Relaxed structures: C2/c LuNbO4(010) on Fm-3m CaTe(100)

4 cells of LuNbO4(010) on 5 of CaTe(100), with [101] along [01-3]; the film is strained by +2.5% and −4.7% in the plane and +1.0% along its normal. The learned potential PET-MAD placed the film on the substrate, for up to three pairs of terminations. DFT then relaxed up to 6 Å on each side of the interface, with the rest of the substrate held and the rest of the film rigid, and the same atoms of each slab alone.

The interface (30 Ca, 32 Lu, 32 Nb, 128 O and 30 Te atoms), relaxed in r2SCAN+rVV10:
252
Lattice="4.497 8.994 0 -8.994 4.497 0 0 0 53.76" pbc="T T F"
Te -8.991 4.496 7.308
Te -4.494 4.496 7.308
Te 0.003 4.496 7.308
Te -4.494 8.993 7.308
Te 0.003 8.993 7.308
Ca -2.244 2.248 7.473
Ca -6.741 6.745 7.473
Ca -2.244 6.745 7.473
Ca 2.253 6.745 7.473
Ca -2.244 11.242 7.473
Ca -8.987 4.5 10.513
Ca -4.49 4.5 10.513
Ca 0.007 4.5 10.513
Ca -4.49 8.997 10.513
Ca 0.007 8.997 10.513
Te -2.246 2.25 10.565
Te -6.743 6.747 10.565
Te -2.246 6.747 10.565
Te 2.251 6.747 10.565
Te -2.246 11.244 10.565
Te 0 0 13.718
Ca -2.248 2.248 13.718
Te -4.497 4.497 13.718
Te 0 4.497 13.718
Ca -6.745 6.745 13.718
Ca -2.248 6.745 13.718
Ca 2.248 6.745 13.718
Te -4.497 8.994 13.718
Te 0 8.994 13.718
Ca -2.248 11.242 13.718
Ca 0 0 16.898
Te -2.248 2.248 16.898
Ca -4.497 4.497 16.898
Ca 0 4.497 16.898
Te -6.745 6.745 16.898
Te -2.248 6.745 16.898
Te 2.248 6.745 16.898
Ca -4.497 8.994 16.898
Ca 0 8.994 16.898
Te -2.248 11.242 16.898
Te -4.49 4.512 20.038
Ca 2.243 6.694 20.024
Ca -2.24 6.8 20.025
Te -4.501 13.479 20.038
Ca -2.247 2.25 20.11
Te -0.029 4.481 20.118
Ca -6.75 6.76 20.086
Te -4.495 8.995 20.099
Te 0.033 9.012 20.118
Ca -2.24 11.23 20.085
Ca -4.432 4.72 23.14
Te 2.27 6.522 23.118
Te -2.264 6.973 23.118
Ca -4.555 13.272 23.14
Te -6.913 6.587 23.318
Te -2.074 11.405 23.316
Te -2.245 2.251 23.387
Ca -0.107 4.466 23.393
Ca 0.114 9.03 23.393
Ca -4.493 8.997 23.503
O -4.719 5.088 25.412
O -4.266 12.904 25.413
O -5.756 8.448 25.534
O -3.227 9.546 25.535
O -0.089 3.436 25.596
O 0.098 10.06 25.597
O -1.375 5.97 25.7
O 1.388 7.528 25.701
Nb -5.543 6.669 26.124
Nb -3.441 11.325 26.124
Lu 0.003 1.316 26.453
Lu -4.489 3.187 26.453
Lu 2.285 5.671 26.532
Lu -2.273 7.827 26.532
Nb 1.032 8.944 26.75
Nb -1.021 4.554 26.75
O -6.971 6.095 27.154
O -2.012 11.899 27.153
O -2.591 3.636 27.328
O -4.133 7.156 27.332
O 2.601 9.863 27.327
O -4.849 10.838 27.334
O 0.503 5.252 27.686
O -0.491 8.246 27.686
O -0.265 2.774 28.21
O -8.665 4.336 28.195
O -4.816 4.664 28.195
O -1.906 6.132 28.227
O 1.918 7.366 28.228
O -6.343 8.652 28.198
O -2.639 9.342 28.199
O 0.276 10.723 28.21
Lu -6.74 4.501 29.13
Nb -3.461 5.563 29.113
Nb 3.473 7.935 29.114
Lu -2.243 2.252 29.161
Nb 1.2 3.485 29.17
Lu -4.492 8.998 29.178
Nb -1.188 10.013 29.17
Lu 0.005 6.749 29.257
O -2.655 4.209 30.132
O -7.101 6.474 30.052
O -4.12 7.023 30.094
O 2.664 9.289 30.131
O -4.867 10.971 30.097
O -1.885 11.52 30.05
O 0.448 4.789 30.261
O -0.439 8.709 30.262
O -3.762 1.974 30.879
O -0.728 2.529 30.88
O -8.259 4.223 30.879
O -5.225 4.778 30.88
O -1.513 6.471 30.879
O 1.52 7.026 30.88
O -6.01 8.72 30.879
O -2.977 9.275 30.88
Nb 0.008 1.129 31.874
Nb -4.489 3.378 31.874
Lu -1.116 4.503 31.863
Nb 2.257 5.626 31.874
Lu -5.613 6.751 31.863
Nb -2.24 7.875 31.874
Lu 1.133 9 31.863
Lu -3.364 11.248 31.863
O -3.077 4.11 32.855
O 0.842 4.9 32.858
O -7.574 6.359 32.855
O -3.655 7.148 32.858
O -0.828 8.607 32.855
O 3.091 9.397 32.858
O -5.325 10.855 32.855
O -1.406 11.645 32.858
O -0.829 2.985 33.587
O -5.326 5.233 33.587
O -1.406 6.026 33.584
O 1.419 7.481 33.587
O -5.903 8.275 33.584
O -3.078 9.73 33.587
O 0.842 10.523 33.584
O -3.655 12.772 33.584
Nb -2.241 2.253 34.57
Lu 1.132 3.379 34.579
Nb -6.738 4.502 34.57
Lu -3.365 5.627 34.579
Nb 0.008 6.75 34.57
Lu 3.38 7.876 34.579
Nb -4.489 8.999 34.57
Lu -1.117 10.124 34.579
O -1.512 0.85 35.563
O -6.008 3.098 35.563
O -2.978 3.654 35.56
O 0.737 5.347 35.563
O -7.475 5.903 35.56
O -3.76 7.595 35.563
O -0.73 8.151 35.56
O -5.227 10.4 35.56
O -0.389 3.099 36.289
O -4.886 5.347 36.289
O -1.852 5.902 36.29
O 1.86 7.596 36.289
O -6.349 8.15 36.29
O -2.637 9.844 36.289
O 0.396 10.399 36.29
O -4.101 12.647 36.29
Lu 0.008 1.13 37.273
Lu -4.489 3.378 37.273
Nb -1.116 4.502 37.284
Lu 2.257 5.627 37.273
Nb -5.613 6.751 37.284
Lu -2.24 7.875 37.273
Nb 1.133 8.999 37.284
Nb -3.365 11.248 37.284
O -2.53 3.776 38.268
O 0.296 5.234 38.265
O -7.027 6.024 38.268
O -4.201 7.483 38.265
O -0.282 8.273 38.268
O 2.545 9.731 38.265
O -4.779 10.521 38.268
O -1.952 11.98 38.265
O -0.282 2.654 38.993
O -4.779 4.902 38.993
O -1.953 6.357 38.997
O 1.967 7.151 38.993
O -6.45 8.606 38.997
O -2.53 9.399 38.993
O 0.295 10.854 38.997
O -4.202 13.103 38.997
Lu -2.241 2.255 39.989
Nb 1.132 3.378 39.98
Lu -6.738 4.503 39.989
Nb -3.365 5.626 39.98
Lu 0.008 6.752 39.989
Nb 3.381 7.875 39.98
Lu -4.489 9 39.989
Nb -1.116 10.123 39.98
O -2.636 4.222 40.973
O 0.394 4.779 40.97
O -7.133 6.471 40.973
O -4.103 7.027 40.97
O -0.387 8.719 40.973
O 2.643 9.275 40.97
O -4.884 10.968 40.973
O -1.854 11.524 40.97
O -3.782 1.97 41.724
O -0.708 2.531 41.725
O -8.279 4.218 41.724
O -5.205 4.78 41.725
O -1.533 6.467 41.724
O 1.541 7.028 41.725
O -6.03 8.715 41.724
O -2.957 9.277 41.725
Nb 0.009 1.129 42.727
Nb -4.488 3.378 42.727
Lu -1.116 4.502 42.704
Nb 2.257 5.626 42.727
Lu -5.613 6.751 42.704
Nb -2.24 7.875 42.727
Lu 1.133 8.999 42.704
Lu -3.364 11.248 42.704
O -3.034 4.048 43.687
O 0.803 4.952 43.684
O -7.531 6.296 43.687
O -3.694 7.2 43.684
O -0.786 8.545 43.687
O 3.051 9.448 43.684
O -5.283 10.793 43.687
O -1.446 11.697 43.684
O -0.74 2.951 44.469
O -5.237 5.2 44.469
O -1.493 6.051 44.47
O 1.508 7.448 44.469
O -5.99 8.3 44.47
O -2.989 9.697 44.469
O 0.755 10.548 44.47
O -3.742 12.797 44.47
Nb -2.242 2.257 45.399
Lu 1.129 3.38 45.397
Nb -6.739 4.505 45.399
Lu -3.368 5.629 45.397
Nb 0.006 6.754 45.399
Lu 3.378 7.877 45.397
Nb -4.491 9.002 45.399
Lu -1.119 10.126 45.397
O -2.818 3.703 46.378
O 0.586 5.308 46.375
O -7.315 5.951 46.378
O -3.911 7.557 46.375
O -0.569 8.2 46.378
O 2.835 9.805 46.375
O -5.066 10.448 46.378
O -1.662 12.054 46.375

The strained slab of C2/c LuNbO4(010) alone (32 Lu, 32 Nb and 128 O atoms), relaxed in r2SCAN+rVV10:
192
Lattice="4.497 8.994 0 -8.994 4.497 0 0 0 34.56" pbc="T T F"
O -0.532 3.052 6.89
O -5.029 5.304 6.89
O -1.701 5.944 6.89
O 1.716 7.552 6.89
O -6.199 8.196 6.889
O -2.78 9.798 6.89
O 0.547 10.444 6.889
O -3.949 12.69 6.889
Lu 0.007 1.126 7.876
Lu -4.49 3.377 7.876
Nb -1.117 4.498 7.857
Lu 2.255 5.625 7.876
Nb -5.615 6.75 7.857
Lu -2.241 7.871 7.876
Nb 1.131 8.998 7.857
Nb -3.365 11.244 7.857
O -2.624 3.791 8.779
O 0.39 5.207 8.78
O -7.121 6.04 8.779
O -4.107 7.456 8.78
O -0.376 8.289 8.779
O 2.638 9.704 8.78
O -4.873 10.537 8.779
O -1.858 11.952 8.78
O -0.323 2.7 9.554
O -4.82 4.948 9.555
O -1.912 6.299 9.554
O 1.925 7.196 9.555
O -6.409 8.547 9.553
O -2.572 9.446 9.554
O 0.337 10.795 9.553
O -4.161 13.044 9.554
Lu -2.243 2.252 10.52
Nb 1.13 3.377 10.518
Lu -6.74 4.501 10.52
Nb -3.367 5.625 10.519
Lu 0.006 6.749 10.52
Nb 3.379 7.874 10.519
Lu -4.491 8.998 10.52
Nb -1.118 10.122 10.518
O -2.649 4.21 11.506
O 0.408 4.791 11.505
O -7.146 6.458 11.506
O -4.09 7.039 11.505
O -0.4 8.707 11.506
O 2.656 9.288 11.505
O -4.897 10.956 11.506
O -1.841 11.536 11.505
O -3.763 1.974 12.233
O -0.729 2.529 12.234
O -8.26 4.223 12.233
O -5.226 4.778 12.234
O -1.514 6.471 12.233
O 1.519 7.026 12.234
O -6.011 8.72 12.233
O -2.978 9.275 12.234
Nb 0.007 1.129 13.228
Nb -4.49 3.378 13.228
Lu -1.117 4.503 13.217
Nb 2.256 5.626 13.228
Lu -5.614 6.751 13.217
Nb -2.241 7.875 13.228
Lu 1.132 9 13.217
Lu -3.365 11.248 13.217
O -3.078 4.11 14.209
O 0.842 4.9 14.212
O -7.575 6.359 14.209
O -3.655 7.148 14.212
O -0.829 8.607 14.209
O 3.09 9.397 14.212
O -5.326 10.855 14.209
O -1.407 11.645 14.212
O -0.83 2.985 14.941
O -5.327 5.233 14.941
O -1.407 6.026 14.937
O 1.419 7.481 14.941
O -5.904 8.275 14.937
O -3.078 9.73 14.941
O 0.842 10.523 14.937
O -3.655 12.772 14.937
Nb -2.241 2.253 15.924
Lu 1.131 3.379 15.933
Nb -6.739 4.502 15.924
Lu -3.366 5.627 15.933
Nb 0.007 6.75 15.924
Lu 3.379 7.876 15.933
Nb -4.49 8.999 15.924
Lu -1.118 10.124 15.933
O -1.512 0.85 16.917
O -6.009 3.098 16.917
O -2.979 3.654 16.914
O 0.736 5.347 16.917
O -7.476 5.903 16.914
O -3.761 7.595 16.917
O -0.731 8.151 16.914
O -5.228 10.4 16.914
O -0.39 3.099 17.642
O -4.887 5.347 17.642
O -1.853 5.902 17.644
O 1.859 7.595 17.642
O -6.35 8.15 17.644
O -2.638 9.844 17.642
O 0.395 10.399 17.644
O -4.102 12.647 17.644
Lu 0.007 1.13 18.627
Lu -4.489 3.378 18.627
Nb -1.117 4.502 18.638
Lu 2.256 5.627 18.627
Nb -5.614 6.751 18.638
Lu -2.241 7.875 18.627
Nb 1.132 8.999 18.638
Nb -3.365 11.248 18.638
O -2.531 3.776 19.622
O 0.295 5.234 19.619
O -7.028 6.024 19.622
O -4.202 7.483 19.619
O -0.283 8.273 19.622
O 2.544 9.731 19.619
O -4.78 10.521 19.622
O -1.953 11.98 19.619
O -0.283 2.654 20.347
O -4.78 4.902 20.347
O 1.966 7.151 20.347
O -2.531 9.399 20.347
O -1.954 6.357 20.351
O -6.451 8.606 20.351
O 0.294 10.854 20.351
O -4.203 13.103 20.351
Lu -2.242 2.255 21.343
Nb 1.131 3.378 21.334
Lu -6.739 4.503 21.343
Nb -3.366 5.626 21.334
Lu 0.007 6.752 21.343
Nb 3.38 7.875 21.334
Lu -4.49 9 21.343
Nb -1.117 10.123 21.334
O -2.637 4.222 22.327
O 0.393 4.779 22.324
O -7.134 6.471 22.327
O -4.104 7.027 22.324
O -0.388 8.719 22.327
O 2.642 9.275 22.324
O -4.885 10.968 22.327
O -1.855 11.524 22.324
O -3.783 1.97 23.078
O -0.709 2.531 23.079
O -8.28 4.218 23.078
O -5.206 4.78 23.079
O -1.534 6.467 23.078
O 1.54 7.028 23.079
O -6.031 8.715 23.078
O -2.957 9.277 23.079
Nb 0.008 1.129 24.081
Nb -4.489 3.378 24.081
Lu -1.117 4.502 24.058
Nb 2.256 5.626 24.081
Lu -5.614 6.751 24.058
Nb -2.241 7.875 24.081
Lu 1.132 8.999 24.058
Lu -3.365 11.248 24.058
O -3.035 4.048 25.041
O 0.802 4.952 25.038
O -7.532 6.296 25.041
O -3.695 7.2 25.038
O -0.787 8.545 25.041
O 3.05 9.448 25.038
O -5.284 10.793 25.041
O -1.447 11.697 25.038
O -0.741 2.951 25.823
O -5.238 5.2 25.823
O -1.494 6.051 25.824
O 1.507 7.448 25.823
O -5.991 8.3 25.824
O -2.99 9.697 25.823
O 0.754 10.548 25.824
O -3.743 12.797 25.824
Nb -2.243 2.257 26.753
Lu 1.128 3.38 26.751
Nb -6.74 4.505 26.753
Lu -3.369 5.629 26.751
Nb 0.005 6.754 26.753
Lu 3.377 7.877 26.751
Nb -4.492 9.002 26.753
Lu -1.12 10.126 26.751
O -2.819 3.703 27.732
O 0.585 5.308 27.729
O -7.316 5.951 27.732
O -3.912 7.557 27.729
O -0.57 8.2 27.732
O 2.834 9.805 27.729
O -5.067 10.448 27.732
O -1.663 12.054 27.729
